Relaxed crystal structures

Na2CdS2 (Ibam), relaxed in r2SCAN:
{"group": "Ibam", "cell": {"a": 6.902, "b": 10.776, "c": 6.358}, "sites": [["Cd", "4a", 0, 0, 0.25], ["S", "8j", 0.2322, 0.1135, 0], ["Na", "8j", 0.1337, 0.3595, 0]]}

Na2CdS2 (Pbcn), relaxed in r2SCAN:
{"group": "Pbcn", "cell": {"a": 10.283, "b": 6.794, "c": 6.82}, "sites": [["Na", "8d", 0.1446, 0.1131, 0.1018], ["Cd", "4c", 0, 0.5312, 0.25], ["S", "8d", 0.1121, 0.2742, 0.4814]]}

Na2CdS2 (Iba2), relaxed in r2SCAN:
{"group": "Iba2", "cell": {"a": 6.931, "b": 10.349, "c": 6.682}, "sites": [["Cd", "4a", 0, 0, 0.257], ["S", "8c", 0.2293, 0.1103, 0.0027], ["Na", "8c", 0.1159, 0.355, 0.1038]]}

Na2CdS2 (I41/acd), relaxed in r2SCAN:
{"group": "I4_1/acd", "origin": 2, "cell": {"a": 9.627, "c": 9.881}, "sites": [["Cd", "8a", 0, 0.25, 0.375], ["Na", "16e", 0.3668, 0, 0.25], ["S", "16c", 0, 0, 0]]}

Na2CdS2 (C2/c), relaxed in r2SCAN:
{"group": "C2/c", "cell": {"a": 12.268, "b": 6.802, "c": 6.83, "beta": 121.63}, "sites": [["Na", "8f", 0.1416, 0.114, 0.231], ["Cd", "4e", 0, 0.5271, 0.25], ["S", "8f", 0.1092, 0.273, 0.5873]]}

Na2CdS2 (Pccn), relaxed in r2SCAN:
{"group": "Pccn", "cell": {"a": 6.92, "b": 10.51, "c": 6.641}, "sites": [["Cd", "4c", 0.25, 0.25, 0.5153], ["S", "8e", 0.4797, 0.3598, 0.2692], ["Na", "8e", 0.3695, 0.6079, 0.3161]]}
